Relaxed crystal structures

Ba2ThO4 (Cmce), relaxed in r2SCAN:
{"group": "Cmce", "cell": {"a": 6.356, "b": 13.454, "c": 6.546}, "sites": [["Ba", "8f", 0, 0.3468, 0.0122], ["Th", "4a", 0, 0, 0], ["O", "8e", 0.25, 0.0322, 0.25], ["O", "8f", 0, 0.1664, -0.0901]]}

Ba2PoO4 (Cmce), relaxed in r2SCAN:
{"group": "Cmce", "cell": {"a": 6.188, "b": 13.409, "c": 6.346}, "sites": [["Ba", "8f", 0, 0.3517, 0.0168], ["Po", "4a", 0, 0, 0], ["O", "8e", 0.25, 0.0194, 0.25], ["O", "8f", 0, 0.166, -0.0615]]}

Ba2AcNbO6 (Fm-3m), relaxed in r2SCAN:
{"group": "Fm-3m", "cell": {"a": 8.828}, "sites": [["Ba", "8c", 0.25, 0.25, 0.25], ["Ac", "4a", 0, 0, 0], ["Nb", "4b", 0.5, 0.5, 0.5], ["O", "24e", 0.2743, 0, 0]]}

Ba2AcNbO6 (Fm-3m), relaxed in PBEsol:
{"group": "Fm-3m", "cell": {"a": 8.77}, "sites": [["Ba", "8c", 0.25, 0.25, 0.25], ["Ac", "4a", 0, 0, 0], ["Nb", "4b", 0.5, 0.5, 0.5], ["O", "24e", 0.2736, 0, 0]]}

Ba2AcNbO6 (Imm2), relaxed in r2SCAN:
{"group": "Imm2", "cell": {"a": 8.807, "b": 6.219, "c": 6.311}, "sites": [["Ba", "4c", 0.2489, 0, 0.52], ["Ac", "2a", 0, 0, -0.007], ["Nb", "2b", 0, 0.5, 0.4848], ["O", "4c", 0.2744, 0, -0.0389], ["O", "4d", 0, 0.2828, 0.2439], ["O", "4d", 0, 0.2632, 0.6914]]}

Ba2ThO4 (C2/m), relaxed in r2SCAN:
{"group": "C2/m", "cell": {"a": 14.303, "b": 4.588, "c": 9.04, "beta": 108.13}, "sites": [["Ba", "4i", 0.3435, 0, 0.1663], ["Ba", "4i", 0.3517, 0, 0.6782], ["Th", "2a", 0, 0, 0], ["Th", "2c", 0, 0, 0.5], ["O", "2b", 0, 0.5, 0], ["O", "2d", 0, 0.5, 0.5], ["O", "4i", 0.0419, 0, 0.2708], ["O", "4i", 0.1642, 0, 0.0275], ["O", "4i", 0.1691, 0, 0.6283]]}

Ba2Pa2O7 (I4/mmm), relaxed in r2SCAN:
{"group": "I4/mmm", "cell": {"a": 4.359, "c": 22.231}, "sites": [["Ba", "4e", 0, 0, 0.3124], ["Pa", "4e", 0, 0, 0.0954], ["O", "2a", 0, 0, 0], ["O", "8g", 0, 0.5, 0.1087], ["O", "4e", 0, 0, 0.1939]]}
